Relaxed structures from a DFT study of IrO(chd) adsorbed on Ir(111)

They can include metastable forms and reference structures, such as a clean host or a free molecule. Learned potentials proposed many of the starting structures, and made any amorphous part.

A slab (C6H8Ir97O), relaxed in rev-vdW-DF2 with the first 64 atoms held:
112
Lattice="10.9144 0 0 -5.4572 9.4522 0 0 0 30" pbc="T T F"
Ir 1.364 0.788 6
Ir 4.093 0.788 6
Ir 6.822 0.788 6
Ir 9.55 0.788 6
Ir 0 3.151 6
Ir 2.729 3.151 6
Ir 5.457 3.151 6
Ir 8.186 3.151 6
Ir -1.364 5.514 6
Ir 1.364 5.514 6
Ir 4.093 5.514 6
Ir 6.822 5.514 6
Ir -2.729 7.877 6
Ir 0 7.877 6
Ir 2.729 7.877 6
Ir 5.457 7.877 6
Ir 0 0 8.228
Ir 2.729 0 8.228
Ir 5.457 0 8.228
Ir 8.186 0 8.228
Ir -1.364 2.363 8.228
Ir 1.364 2.363 8.228
Ir 4.093 2.363 8.228
Ir 6.822 2.363 8.228
Ir -2.729 4.726 8.228
Ir 0 4.726 8.228
Ir 2.729 4.726 8.228
Ir 5.457 4.726 8.228
Ir -4.093 7.089 8.228
Ir -1.364 7.089 8.228
Ir 1.364 7.089 8.228
Ir 4.093 7.089 8.228
Ir 0 1.575 10.456
Ir 2.729 1.575 10.456
Ir 5.457 1.575 10.456
Ir 8.186 1.575 10.456
Ir -1.364 3.938 10.456
Ir 1.364 3.938 10.456
Ir 4.093 3.938 10.456
Ir 6.822 3.938 10.456
Ir -2.729 6.301 10.456
Ir 0 6.301 10.456
Ir 2.729 6.301 10.456
Ir 5.457 6.301 10.456
Ir -4.093 8.665 10.456
Ir -1.364 8.665 10.456
Ir 1.364 8.665 10.456
Ir 4.093 8.665 10.456
Ir 1.364 0.788 12.684
Ir 4.093 0.788 12.684
Ir 6.822 0.788 12.684
Ir 9.55 0.788 12.684
Ir 0 3.151 12.684
Ir 2.729 3.151 12.684
Ir 5.457 3.151 12.684
Ir 8.186 3.151 12.684
Ir -1.364 5.514 12.684
Ir 1.364 5.514 12.684
Ir 4.093 5.514 12.684
Ir 6.822 5.514 12.684
Ir -2.729 7.877 12.684
Ir 0 7.877 12.684
Ir 2.729 7.877 12.684
Ir 5.457 7.877 12.684
Ir 2.732 0.001 14.887
Ir -1.355 2.385 14.935
Ir 1.37 2.376 14.901
Ir 4.099 2.365 14.891
Ir 6.83 2.362 14.889
Ir -2.704 4.715 14.931
Ir 0.011 4.729 14.912
Ir 2.726 4.737 14.917
Ir 5.453 4.73 14.889
Ir -4.085 7.085 14.887
Ir -1.347 7.081 14.897
Ir 1.383 7.062 14.94
Ir 4.075 7.069 14.914
Ir 0.006 9.447 14.89
Ir 2.734 9.444 14.887
Ir -5.457 9.45 14.89
Ir 0.028 1.532 17.074
Ir 2.746 1.552 17.073
Ir 5.474 1.568 17.078
Ir 8.177 1.551 17.074
Ir 1.461 3.87 17.104
Ir 4.13 3.916 17.069
Ir 6.801 3.926 17.08
Ir -2.743 6.331 17.067
Ir 5.496 6.286 17.057
Ir -0.014 6.401 17.108
Ir -4.087 8.658 17.072
Ir -1.369 8.679 17.072
Ir 1.373 8.685 17.075
Ir 4.104 8.679 17.057
Ir -1.41 3.898 17.206
Ir 2.765 6.315 17.519
Ir 0.226 4.9 19.093
O -1.343 3.97 19.263
C 3.37 6.983 19.506
H 4.438 7.233 19.468
H 3.907 4.867 19.558
C 3.078 5.581 19.596
H 0.522 7.919 19.626
H 2.651 8.977 19.936
C 2.563 7.955 20.337
C 1.906 5.139 20.369
C 1.089 7.582 20.512
C 0.899 6.095 20.741
H 2.023 4.208 20.935
H 3.058 7.962 21.33
H 0.666 8.136 21.364
H 0.249 5.813 21.578

A slab (C6H8Ir97O), relaxed in rev-vdW-DF2 with the first 64 atoms held:
112
Lattice="10.9144 0 0 -5.4572 9.4522 0 0 0 30" pbc="T T F"
Ir 1.364 0.788 6
Ir 4.093 0.788 6
Ir 6.822 0.788 6
Ir 9.55 0.788 6
Ir 0 3.151 6
Ir 2.729 3.151 6
Ir 5.457 3.151 6
Ir 8.186 3.151 6
Ir -1.364 5.514 6
Ir 1.364 5.514 6
Ir 4.093 5.514 6
Ir 6.822 5.514 6
Ir -2.729 7.877 6
Ir 0 7.877 6
Ir 2.729 7.877 6
Ir 5.457 7.877 6
Ir 0 0 8.228
Ir 2.729 0 8.228
Ir 5.457 0 8.228
Ir 8.186 0 8.228
Ir -1.364 2.363 8.228
Ir 1.364 2.363 8.228
Ir 4.093 2.363 8.228
Ir 6.822 2.363 8.228
Ir -2.729 4.726 8.228
Ir 0 4.726 8.228
Ir 2.729 4.726 8.228
Ir 5.457 4.726 8.228
Ir -4.093 7.089 8.228
Ir -1.364 7.089 8.228
Ir 1.364 7.089 8.228
Ir 4.093 7.089 8.228
Ir 0 1.575 10.456
Ir 2.729 1.575 10.456
Ir 5.457 1.575 10.456
Ir 8.186 1.575 10.456
Ir -1.364 3.938 10.456
Ir 1.364 3.938 10.456
Ir 4.093 3.938 10.456
Ir 6.822 3.938 10.456
Ir -2.729 6.301 10.456
Ir 0 6.301 10.456
Ir 2.729 6.301 10.456
Ir 5.457 6.301 10.456
Ir -4.093 8.665 10.456
Ir -1.364 8.665 10.456
Ir 1.364 8.665 10.456
Ir 4.093 8.665 10.456
Ir 1.364 0.788 12.684
Ir 4.093 0.788 12.684
Ir 6.822 0.788 12.684
Ir 9.55 0.788 12.684
Ir 0 3.151 12.684
Ir 2.729 3.151 12.684
Ir 5.457 3.151 12.684
Ir 8.186 3.151 12.684
Ir -1.364 5.514 12.684
Ir 1.364 5.514 12.684
Ir 4.093 5.514 12.684
Ir 6.822 5.514 12.684
Ir -2.729 7.877 12.684
Ir 0 7.877 12.684
Ir 2.729 7.877 12.684
Ir 5.457 7.877 12.684
Ir 8.187 0 14.894
Ir -1.333 2.345 14.936
Ir 1.365 2.352 14.916
Ir 4.095 2.356 14.901
Ir 6.833 2.361 14.886
Ir -2.714 4.731 14.908
Ir 0.006 4.725 14.901
Ir 2.734 4.727 14.891
Ir 5.472 4.727 14.887
Ir -4.085 7.116 14.934
Ir -1.363 7.099 14.91
Ir 1.365 7.087 14.896
Ir 4.099 7.084 14.893
Ir -0.011 9.448 14.915
Ir -5.456 9.45 14.884
Ir -2.737 9.45 14.907
Ir 5.504 1.59 17.072
Ir 8.194 1.57 17.083
Ir 2.794 1.676 17.088
Ir -1.335 3.921 17.088
Ir 6.84 3.93 17.081
Ir 1.382 3.959 17.079
Ir 4.125 3.952 17.078
Ir -2.715 6.268 17.087
Ir 0.01 6.292 17.088
Ir 2.735 6.289 17.084
Ir 5.46 6.275 17.074
Ir -1.321 8.649 17.14
Ir 4.041 8.63 17.055
Ir 1.368 8.661 17.081
Ir 0.029 1.558 17.172
Ir -4.138 8.585 17.193
O 0.751 0.346 18.738
Ir 2.749 0.094 19.192
H 0.054 8.799 19.726
H 4.855 1.719 20.189
C -0.867 8.97 20.289
C 4.239 0.881 20.526
H -1.188 6.903 20.708
C 2.926 1.095 21.075
H 2.511 2.1 21.169
C -1.262 7.865 21.239
C -3.3 9.351 21.267
H 1.083 0.024 21.432
H -3.338 7.232 21.512
C -2.687 8.074 21.792
H -0.52 7.828 22.057
H -2.683 8.108 22.897

A slab (C6H8Ir97O), relaxed in rev-vdW-DF2 with the first 64 atoms held:
112
Lattice="10.9144 0 0 -5.4572 9.4522 0 0 0 30" pbc="T T F"
Ir 1.364 0.788 6
Ir 4.093 0.788 6
Ir 6.822 0.788 6
Ir 9.55 0.788 6
Ir 0 3.151 6
Ir 2.729 3.151 6
Ir 5.457 3.151 6
Ir 8.186 3.151 6
Ir -1.364 5.514 6
Ir 1.364 5.514 6
Ir 4.093 5.514 6
Ir 6.822 5.514 6
Ir -2.729 7.877 6
Ir 0 7.877 6
Ir 2.729 7.877 6
Ir 5.457 7.877 6
Ir 0 0 8.228
Ir 2.729 0 8.228
Ir 5.457 0 8.228
Ir 8.186 0 8.228
Ir -1.364 2.363 8.228
Ir 1.364 2.363 8.228
Ir 4.093 2.363 8.228
Ir 6.822 2.363 8.228
Ir -2.729 4.726 8.228
Ir 0 4.726 8.228
Ir 2.729 4.726 8.228
Ir 5.457 4.726 8.228
Ir -4.093 7.089 8.228
Ir -1.364 7.089 8.228
Ir 1.364 7.089 8.228
Ir 4.093 7.089 8.228
Ir 0 1.575 10.456
Ir 2.729 1.575 10.456
Ir 5.457 1.575 10.456
Ir 8.186 1.575 10.456
Ir -1.364 3.938 10.456
Ir 1.364 3.938 10.456
Ir 4.093 3.938 10.456
Ir 6.822 3.938 10.456
Ir -2.729 6.301 10.456
Ir 0 6.301 10.456
Ir 2.729 6.301 10.456
Ir 5.457 6.301 10.456
Ir -4.093 8.665 10.456
Ir -1.364 8.665 10.456
Ir 1.364 8.665 10.456
Ir 4.093 8.665 10.456
Ir 1.364 0.788 12.684
Ir 4.093 0.788 12.684
Ir 6.822 0.788 12.684
Ir 9.55 0.788 12.684
Ir 0 3.151 12.684
Ir 2.729 3.151 12.684
Ir 5.457 3.151 12.684
Ir 8.186 3.151 12.684
Ir -1.364 5.514 12.684
Ir 1.364 5.514 12.684
Ir 4.093 5.514 12.684
Ir 6.822 5.514 12.684
Ir -2.729 7.877 12.684
Ir 0 7.877 12.684
Ir 2.729 7.877 12.684
Ir 5.457 7.877 12.684
Ir 5.467 -0.001 14.89
Ir -1.349 2.395 14.943
Ir 1.367 2.367 14.893
Ir 4.104 2.362 14.888
Ir 6.837 2.366 14.893
Ir -2.693 4.714 14.936
Ir 0.013 4.727 14.922
Ir 2.736 4.737 14.902
Ir 5.464 4.732 14.895
Ir -1.353 7.083 14.89
Ir 1.375 7.072 14.915
Ir 4.069 7.07 14.924
Ir 6.822 7.082 14.895
Ir 2.739 9.449 14.899
Ir 5.454 9.449 14.893
Ir -2.729 9.451 14.884
Ir 0.027 1.537 17.079
Ir 2.753 1.54 17.074
Ir 5.479 1.575 17.074
Ir 8.193 1.57 17.079
Ir 1.512 3.821 17.08
Ir 4.144 3.922 17.072
Ir 6.833 3.932 17.083
Ir -2.739 6.331 17.07
Ir 5.474 6.294 17.075
Ir -0.036 6.454 17.068
Ir -4.086 8.659 17.074
Ir -1.376 8.687 17.067
Ir 1.391 8.686 17.086
Ir 4.1 8.663 17.076
Ir -1.369 3.92 17.299
Ir 2.723 6.27 17.386
Ir 0.521 5.016 19.039
O -1.152 4.148 19.27
H 0.909 8.237 19.384
H 4.189 6.039 19.563
C 3.107 6.245 19.555
H 3.301 8.404 19.771
H 2.873 4.145 20.238
C 2.366 5.112 20.172
C 2.788 7.559 20.259
C 1.289 7.818 20.351
C 0.53 6.577 20.722
C 1.219 5.367 21.019
H -0.481 6.705 21.118
H 1.069 8.606 21.094
H 3.198 7.478 21.286
H 0.837 4.62 21.719

A slab (C6H8Ir97O), relaxed in rev-vdW-DF2 with the first 64 atoms held:
112
Lattice="10.9144 0 0 -5.4572 9.4522 0 0 0 30" pbc="T T F"
Ir 1.364 0.788 6
Ir 4.093 0.788 6
Ir 6.822 0.788 6
Ir 9.55 0.788 6
Ir 0 3.151 6
Ir 2.729 3.151 6
Ir 5.457 3.151 6
Ir 8.186 3.151 6
Ir -1.364 5.514 6
Ir 1.364 5.514 6
Ir 4.093 5.514 6
Ir 6.822 5.514 6
Ir -2.729 7.877 6
Ir 0 7.877 6
Ir 2.729 7.877 6
Ir 5.457 7.877 6
Ir 0 0 8.228
Ir 2.729 0 8.228
Ir 5.457 0 8.228
Ir 8.186 0 8.228
Ir -1.364 2.363 8.228
Ir 1.364 2.363 8.228
Ir 4.093 2.363 8.228
Ir 6.822 2.363 8.228
Ir -2.729 4.726 8.228
Ir 0 4.726 8.228
Ir 2.729 4.726 8.228
Ir 5.457 4.726 8.228
Ir -4.093 7.089 8.228
Ir -1.364 7.089 8.228
Ir 1.364 7.089 8.228
Ir 4.093 7.089 8.228
Ir 0 1.575 10.456
Ir 2.729 1.575 10.456
Ir 5.457 1.575 10.456
Ir 8.186 1.575 10.456
Ir -1.364 3.938 10.456
Ir 1.364 3.938 10.456
Ir 4.093 3.938 10.456
Ir 6.822 3.938 10.456
Ir -2.729 6.301 10.456
Ir 0 6.301 10.456
Ir 2.729 6.301 10.456
Ir 5.457 6.301 10.456
Ir -4.093 8.665 10.456
Ir -1.364 8.665 10.456
Ir 1.364 8.665 10.456
Ir 4.093 8.665 10.456
Ir 1.364 0.788 12.684
Ir 4.093 0.788 12.684
Ir 6.822 0.788 12.684
Ir 9.55 0.788 12.684
Ir 0 3.151 12.684
Ir 2.729 3.151 12.684
Ir 5.457 3.151 12.684
Ir 8.186 3.151 12.684
Ir -1.364 5.514 12.684
Ir 1.364 5.514 12.684
Ir 4.093 5.514 12.684
Ir 6.822 5.514 12.684
Ir -2.729 7.877 12.684
Ir 0 7.877 12.684
Ir 2.729 7.877 12.684
Ir 5.457 7.877 12.684
Ir 8.18 0.001 14.904
Ir 10.903 0.001 14.891
Ir -1.357 2.388 14.94
Ir 1.363 2.364 14.895
Ir 4.096 2.359 14.893
Ir 6.828 2.367 14.9
Ir -2.712 4.72 14.911
Ir 0.01 4.723 14.89
Ir 2.734 4.727 14.906
Ir 5.458 4.727 14.898
Ir -1.355 7.082 14.9
Ir 1.353 7.075 14.944
Ir 4.075 7.087 14.905
Ir 6.821 7.085 14.895
Ir 0.003 9.448 14.902
Ir -2.732 9.45 14.892
Ir 0.013 1.552 17.082
Ir 2.738 1.553 17.08
Ir 5.477 1.565 17.085
Ir 8.197 1.587 17.088
Ir 1.449 3.867 17.098
Ir 4.141 3.915 17.079
Ir 6.824 3.935 17.088
Ir -2.792 6.334 17.055
Ir -0.023 6.322 17.147
Ir 2.739 6.288 17.145
Ir 5.444 6.304 17.078
Ir -4.099 8.666 17.078
Ir -1.373 8.687 17.078
Ir 1.368 8.682 17.095
Ir 4.091 8.665 17.082
Ir -1.329 3.926 17.168
O -0.779 5.242 18.726
Ir 1.221 5.467 19.239
H 4.202 3.643 19.594
H 2.323 2.338 19.875
H 3.991 6.092 19.872
C 3.212 5.427 20.251
C 3.618 3.99 20.471
C 2.397 3.084 20.688
H 0.187 3.323 20.675
C 1.123 3.891 20.719
C 2.197 6.027 21.057
H 4.317 3.948 21.327
C 1.067 5.183 21.348
H 2.196 7.086 21.321
H 2.479 2.509 21.628
H 0.178 5.571 21.845

A slab (C6H8Ir97O), relaxed in rev-vdW-DF2 with the first 64 atoms held:
112
Lattice="10.9144 0 0 -5.4572 9.4522 0 0 0 30" pbc="T T F"
Ir 1.364 0.788 6
Ir 4.093 0.788 6
Ir 6.822 0.788 6
Ir 9.55 0.788 6
Ir 0 3.151 6
Ir 2.729 3.151 6
Ir 5.457 3.151 6
Ir 8.186 3.151 6
Ir -1.364 5.514 6
Ir 1.364 5.514 6
Ir 4.093 5.514 6
Ir 6.822 5.514 6
Ir -2.729 7.877 6
Ir 0 7.877 6
Ir 2.729 7.877 6
Ir 5.457 7.877 6
Ir 0 0 8.228
Ir 2.729 0 8.228
Ir 5.457 0 8.228
Ir 8.186 0 8.228
Ir -1.364 2.363 8.228
Ir 1.364 2.363 8.228
Ir 4.093 2.363 8.228
Ir 6.822 2.363 8.228
Ir -2.729 4.726 8.228
Ir 0 4.726 8.228
Ir 2.729 4.726 8.228
Ir 5.457 4.726 8.228
Ir -4.093 7.089 8.228
Ir -1.364 7.089 8.228
Ir 1.364 7.089 8.228
Ir 4.093 7.089 8.228
Ir 0 1.575 10.456
Ir 2.729 1.575 10.456
Ir 5.457 1.575 10.456
Ir 8.186 1.575 10.456
Ir -1.364 3.938 10.456
Ir 1.364 3.938 10.456
Ir 4.093 3.938 10.456
Ir 6.822 3.938 10.456
Ir -2.729 6.301 10.456
Ir 0 6.301 10.456
Ir 2.729 6.301 10.456
Ir 5.457 6.301 10.456
Ir -4.093 8.665 10.456
Ir -1.364 8.665 10.456
Ir 1.364 8.665 10.456
Ir 4.093 8.665 10.456
Ir 1.364 0.788 12.684
Ir 4.093 0.788 12.684
Ir 6.822 0.788 12.684
Ir 9.55 0.788 12.684
Ir 0 3.151 12.684
Ir 2.729 3.151 12.684
Ir 5.457 3.151 12.684
Ir 8.186 3.151 12.684
Ir -1.364 5.514 12.684
Ir 1.364 5.514 12.684
Ir 4.093 5.514 12.684
Ir 6.822 5.514 12.684
Ir -2.729 7.877 12.684
Ir 0 7.877 12.684
Ir 2.729 7.877 12.684
Ir 5.457 7.877 12.684
Ir -1.361 2.362 14.894
Ir 1.366 2.36 14.901
Ir 4.084 2.369 14.903
Ir 6.813 2.363 14.889
Ir -2.722 4.719 14.891
Ir 0.011 4.723 14.893
Ir 2.738 4.741 14.926
Ir 5.464 4.75 14.939
Ir -4.087 7.084 14.881
Ir -1.359 7.089 14.897
Ir 1.376 7.09 14.909
Ir 4.104 7.089 14.908
Ir -2.755 9.431 14.941
Ir 2.73 9.448 14.888
Ir 5.461 9.44 14.919
Ir -0.004 9.45 14.887
Ir 0.005 1.592 17.088
Ir 2.724 1.558 17.088
Ir 5.454 1.571 17.078
Ir 8.183 1.586 17.074
Ir -1.344 3.924 17.083
Ir 1.38 3.929 17.087
Ir 4.106 3.911 17.09
Ir 6.848 3.905 17.078
Ir -2.648 6.261 17.056
Ir 0.026 6.293 17.08
Ir 2.718 6.29 17.148
Ir -1.348 8.655 17.081
Ir 1.342 8.682 17.07
Ir 4.047 8.751 17.089
Ir 5.529 6.24 17.169
Ir -4.09 8.647 17.166
O 6.16 7.386 18.744
Ir 4.176 7.137 19.215
H 1.254 9.031 19.626
H 1.378 6.57 19.832
H 8.625 0.817 19.97
C 2.176 7.197 20.236
C 1.816 8.639 20.497
H 5.264 9.189 20.737
C 8.522 0.045 20.753
C 4.312 8.649 20.76
C 3.174 6.536 21.012
H 3.141 5.467 21.23
C 4.33 7.331 21.335
H 1.111 8.678 21.348
H 8.451 0.586 21.714
H 5.204 6.899 21.823

A slab (C6H8Ir97O), relaxed in rev-vdW-DF2 with the first 64 atoms held:
112
Lattice="10.9144 0 0 -5.4572 9.4522 0 0 0 30" pbc="T T F"
Ir 1.364 0.788 6
Ir 4.093 0.788 6
Ir 6.822 0.788 6
Ir 9.55 0.788 6
Ir 0 3.151 6
Ir 2.729 3.151 6
Ir 5.457 3.151 6
Ir 8.186 3.151 6
Ir -1.364 5.514 6
Ir 1.364 5.514 6
Ir 4.093 5.514 6
Ir 6.822 5.514 6
Ir -2.729 7.877 6
Ir 0 7.877 6
Ir 2.729 7.877 6
Ir 5.457 7.877 6
Ir 0 0 8.228
Ir 2.729 0 8.228
Ir 5.457 0 8.228
Ir 8.186 0 8.228
Ir -1.364 2.363 8.228
Ir 1.364 2.363 8.228
Ir 4.093 2.363 8.228
Ir 6.822 2.363 8.228
Ir -2.729 4.726 8.228
Ir 0 4.726 8.228
Ir 2.729 4.726 8.228
Ir 5.457 4.726 8.228
Ir -4.093 7.089 8.228
Ir -1.364 7.089 8.228
Ir 1.364 7.089 8.228
Ir 4.093 7.089 8.228
Ir 0 1.575 10.456
Ir 2.729 1.575 10.456
Ir 5.457 1.575 10.456
Ir 8.186 1.575 10.456
Ir -1.364 3.938 10.456
Ir 1.364 3.938 10.456
Ir 4.093 3.938 10.456
Ir 6.822 3.938 10.456
Ir -2.729 6.301 10.456
Ir 0 6.301 10.456
Ir 2.729 6.301 10.456
Ir 5.457 6.301 10.456
Ir -4.093 8.665 10.456
Ir -1.364 8.665 10.456
Ir 1.364 8.665 10.456
Ir 4.093 8.665 10.456
Ir 1.364 0.788 12.684
Ir 4.093 0.788 12.684
Ir 6.822 0.788 12.684
Ir 9.55 0.788 12.684
Ir 0 3.151 12.684
Ir 2.729 3.151 12.684
Ir 5.457 3.151 12.684
Ir 8.186 3.151 12.684
Ir -1.364 5.514 12.684
Ir 1.364 5.514 12.684
Ir 4.093 5.514 12.684
Ir 6.822 5.514 12.684
Ir -2.729 7.877 12.684
Ir 0 7.877 12.684
Ir 2.729 7.877 12.684
Ir 5.457 7.877 12.684
Ir 6.826 2.349 14.918
Ir 9.543 2.349 14.896
Ir 1.369 2.355 14.885
Ir 4.108 2.353 14.892
Ir 0 4.737 14.904
Ir 2.738 4.722 14.884
Ir 5.483 4.706 14.93
Ir 8.173 4.708 14.93
Ir -4.083 7.083 14.884
Ir -1.353 7.093 14.897
Ir 1.369 7.113 14.905
Ir 4.092 7.088 14.888
Ir -5.451 9.444 14.89
Ir -2.711 9.438 14.909
Ir -0.001 9.446 14.936
Ir 2.709 9.44 14.94
Ir 8.338 1.513 17.113
Ir 0.039 1.568 17.069
Ir 2.72 1.576 17.066
Ir 5.359 1.558 17.101
Ir -1.321 3.931 17.068
Ir 1.38 3.92 17.07
Ir 4.065 3.94 17.064
Ir 0.03 6.25 17.062
Ir -2.725 6.293 17.062
Ir 2.768 6.278 17.064
Ir 5.465 6.311 17.078
Ir -4.09 8.644 17.075
Ir 4.147 8.618 17.082
Ir 6.83 3.993 17.199
Ir -1.406 8.651 17.192
Ir 1.392 8.674 17.328
Ir 6.851 1.821 19.052
O 6.817 3.654 19.224
H 0.336 6.741 19.221
C 0.238 7.849 19.19
C -1.126 8.385 19.31
H 4.033 1.079 19.61
H -1.829 7.58 19.567
C 1.406 8.588 19.582
H 2.334 8.03 19.741
C 4.146 0.162 20.21
C 6.672 0.339 20.449
H 3.205 0.045 20.77
H 7.525 0.455 21.142
C 5.325 0.351 21.173
H 5.203 1.288 21.739
H -0.12 8.983 21.919
